Relaxed point defects in Ni3Pt3Si2Ge (P-62m)

Each is one defect in a periodic cell, named by the atoms that it adds and removes. Nearby atoms may have rearranged, and its site needn't be the most stable one. Unless it was free, the lattice is the bulk crystal's, which may come from another functional.

One interstitial H atom (Ge6HNi18Pt18Si12), relaxed in r2SCAN with the lattice free:
55
Lattice="6.3316 0.0068 6.7504 -3.161 5.4588 6.7513 -3.1731 -5.4664 6.7518" pbc="T T T"
Ge -0.002 0.026 1.666
Ni -0.854 -1.47 3.343
Ni 1.725 0.02 3.351
Ni -0.854 1.479 3.375
Pt -1.81 -3.367 4.991
Ge 0.018 -0.009 5.044
Pt 3.852 0.022 5.036
Pt -1.912 3.31 5.026
Ni -0.831 -1.494 6.729
Ni 1.739 -0.013 6.709
Ni -0.819 1.514 6.722
Si -0.003 -3.636 6.796
Si -3.133 1.849 6.76
Pt -2.034 -3.216 8.42
Pt 1.296 -2.138 8.422
Ge 0.072 0.014 8.411
Pt 3.833 -0.02 8.412
Pt -2.406 0.056 8.409
Pt 1.286 2.173 8.404
Pt -1.872 3.347 8.417
Ni -4.565 -0.045 10.014
Si -3.123 1.848 10.025
Ni 2.301 -3.964 10.12
Si -0.003 -3.628 10.056
Ni -0.833 -1.478 10.105
Ni 1.738 0.001 10.129
Ni -0.8 1.503 10.092
Si 3.162 1.808 10.136
Si 0.012 3.648 10.137
Ni 2.298 3.988 10.125
Si -3.119 -1.856 10.214
Si 3.181 -1.808 10.158
Pt -1.861 -3.337 11.797
Pt 1.236 -2.154 11.816
Ge 0.009 0.013 11.801
Pt 3.857 0.033 11.822
Pt -2.496 0.08 11.759
Pt 1.292 2.136 11.833
Pt -1.925 3.276 11.779
Si 3.221 -1.872 13.343
Ni 2.326 -3.983 13.448
Si 0.002 -3.659 13.445
Si -3.16 -1.801 13.438
Si 0.016 3.646 13.431
Ni -0.888 -1.454 13.453
Ni -4.61 0.014 13.483
Ni 1.77 -0.027 13.546
Ni -0.864 1.482 13.481
Ni 2.33 3.99 13.482
H 2.258 -0.45 15.145
Pt 1.076 -2.287 15.161
Pt -2.528 -0.016 15.176
Ge -0.062 -0.001 15.169
Pt 1.166 2.215 15.171
Ge 0.027 0.002 18.524
